Relaxed surfaces of V3C (P6322)

Miller indices refer to the conventional cell with roughly a = 4.9 Å, c = 4.5 Å. A slab's termination, or an adsorbate's site, needn't be the most stable one. Unless it was free, the lattice is the bulk crystal's, which may come from another functional.

A (10-11) slab (16 C and 48 V atoms), relaxed in r2SCAN with the first 26 atoms held:
64
Lattice="4.8015 0 0 0 12.5207 0 0 0 26.9938" pbc="T T F"
V 4.017 2.595 11.405
V 1.616 8.856 11.405
C 0 0.782 11.684
C 2.401 7.043 11.684
V 3.232 5.248 11.943
V 0.831 11.508 11.943
C 2.401 3.452 12.202
C 0 9.713 12.202
V 1.616 1.639 12.481
V 4.017 7.9 12.481
V 0.785 4.345 12.959
V 3.186 10.605 12.959
V 3.97 0.736 13.497
V 1.57 6.997 13.497
V 3.186 3.388 14.035
V 0.785 9.649 14.035
V 4.017 6.094 14.513
V 1.616 12.354 14.513
C 0 4.281 14.792
C 2.401 10.541 14.792
V 0.831 2.485 15.051
V 3.232 8.746 15.051
C 0 0.69 15.31
C 2.401 6.951 15.31
V 1.616 5.138 15.589
V 4.017 11.398 15.589
V 0.898 0.624 7.586
V 0.885 2.912 8.039
C 2.648 3.673 8.395
V 2.96 8.983 8.363
C 4.776 9.782 8.376
V 3.953 11.597 8.361
V 1.749 5.479 8.592
V 3.265 1.783 8.762
C 2.331 0.036 8.865
C 4.753 6.204 8.897
V 0.677 8.061 9.074
V 1.5 10.759 9.26
V 4.168 4.411 9.474
V 0.784 0.899 9.879
V 3.229 7.087 9.87
V 1.688 3.443 10.337
V 3.995 9.846 10.394
V 3.196 12.451 10.797
V 0.848 6.163 10.898
V 3.248 1.57 16.096
V 0.795 7.803 16.197
V 1.594 10.408 16.6
V 4.089 4.29 16.657
V 0.828 0.646 17.124
V 3.185 6.834 17.115
V 1.767 3.322 17.52
V 3.901 9.495 17.734
V 3.078 12.193 17.92
C 2.352 1.529 18.096
C 4.732 7.697 18.129
V 0.864 5.95 18.232
V 4.149 2.254 18.402
C 0.247 4.06 18.598
V 1.552 8.657 18.633
C 2.375 10.471 18.617
V 0.559 11.271 18.63
V 3.286 4.821 18.954
V 3.299 7.109 19.408

A (10-11) slab (8 C and 24 V atoms), relaxed in r2SCAN with the first 14 atoms held:
32
Lattice="4.8015 0 0 2.4008 6.2603 0 0 0 26.4558" pbc="T T F"
V 5.586 6.15 10.926
V 4.017 2.595 11.405
C 4.802 0.782 11.684
V 3.232 5.248 11.943
C 2.401 3.452 12.202
V 1.616 1.639 12.481
V 5.586 4.345 12.959
V 3.97 0.736 13.497
V 3.186 3.388 14.035
V 4.017 6.094 14.513
C 4.802 4.281 14.792
V 5.633 2.485 15.051
C 4.802 0.69 15.31
V 6.417 5.138 15.589
V 1.138 0.298 7.602
V 5.428 2.756 8.184
C 2.403 3.557 8.359
V 6.397 5.347 8.424
V 3.097 1.781 8.865
C 4.767 6.211 9.075
V 3.951 4.402 9.332
V 0.74 0.837 9.862
V 1.626 3.5 10.393
V 3.203 1.562 16.13
V 3.985 4.19 16.597
V 0.735 0.654 17.166
V 1.548 3.273 17.618
V 5.431 5.909 17.943
C 2.241 1.483 18.125
V 3.958 2.265 18.479
C 4.788 4.115 18.585
V 2.966 4.936 18.64

A (11-22) slab (14 C and 42 V atoms), relaxed in r2SCAN with the first 24 atoms held:
56
Lattice="6.7049 0 0 0 8.3165 0 0 0 25.1941" pbc="T T F"
V 4.338 1.359 10.631
V 4.338 6.957 10.631
V 4.304 4.158 10.664
C 2.364 1.386 10.921
C 5.716 2.772 10.921
V 0.39 1.359 11.211
V 0.423 4.158 11.179
V 0.39 6.957 11.211
V 2.585 0 12.339
V 2.618 2.799 12.307
V 2.618 5.518 12.307
C 0.644 5.544 12.597
C 3.997 6.93 12.597
V 5.409 0 12.855
V 5.376 2.799 12.887
V 5.376 5.518 12.887
V 0.899 1.359 13.983
V 0.866 4.158 14.015
V 0.899 6.957 13.983
C 5.63 1.386 14.273
C 2.278 2.772 14.273
V 3.689 4.158 14.53
V 3.656 1.359 14.563
V 3.656 6.957 14.563
C 2.501 2.794 7.309
V 1.373 1.221 7.511
C 6.122 1.381 7.525
V 1.545 6.366 7.484
V 0.953 4.051 7.569
V 3.637 4.317 7.844
V 4.144 1.709 7.942
V 3.881 7.288 8.169
V 6.021 0.024 8.976
V 6.127 2.761 8.962
V 6.083 5.548 9.034
C 4.126 5.584 9.222
C 0.724 6.978 9.197
V 2.187 2.718 9.445
V 2.132 0.013 9.507
V 2.136 5.584 9.594
V 5.858 5.584 15.6
V 5.861 0.013 15.687
V 5.807 2.718 15.749
C 3.868 5.584 15.972
C 0.565 6.978 15.997
V 1.973 0.024 16.219
V 1.867 2.761 16.232
V 1.911 5.548 16.16
V 4.112 7.288 17.025
V 3.85 1.709 17.252
V 4.357 4.317 17.35
V 0.336 4.051 17.626
V 6.621 1.221 17.683
C 1.872 1.381 17.669
V 6.449 6.366 17.71
C 5.493 2.794 17.885

A (10-12) slab (12 C and 36 V atoms), relaxed in r2SCAN with the first 18 atoms held:
48
Lattice="4.8015 0 0 0 9.5428 0 0 0 26.7953" pbc="T T F"
V 3.186 1.003 11.358
V 4.017 5.775 11.358
C 0 7.58 11.685
V 1.57 4.59 12.025
V 0.831 9.361 12.025
C 0 1.6 12.365
V 4.017 3.405 12.692
V 3.186 8.177 12.692
V 1.616 2.151 13.398
V 0.785 6.922 13.398
C 2.401 3.956 13.724
V 3.97 0.966 14.064
V 3.232 5.738 14.064
C 2.401 7.519 14.404
V 0.785 4.553 14.731
V 1.616 9.324 14.731
V 3.186 3.298 15.437
V 4.017 8.07 15.437
C 1.409 4.987 7.684
V 2.896 8.024 7.906
V 1.676 3.029 8.08
C 4.786 8.728 8.072
V 0.516 6.742 8.229
V 3.007 5.578 8.614
V 3.946 0.91 8.736
V 1.508 9.362 9.251
C 2.314 1.636 9.476
V 0.634 4.503 9.537
V 3.949 8.215 10.01
V 3.116 3.377 10.056
C 2.363 5.212 10.389
V 0.756 2.158 10.606
V 1.617 7.055 10.563
C 0.031 0.31 15.743
V 0.765 2.13 16.149
V 1.633 6.926 16.128
C 4.774 3.946 16.43
V 3.255 0.94 16.73
V 4.016 5.776 16.764
V 1.643 4.581 17.309
V 0.88 9.251 17.493
C 2.541 6.24 18.029
V 3.147 8.137 18.007
V 4.098 3.464 18.214
V 1.861 2.251 18.375
V 0.71 6.835 18.422
C 2.422 0.374 18.642
V 4.293 1.112 18.864
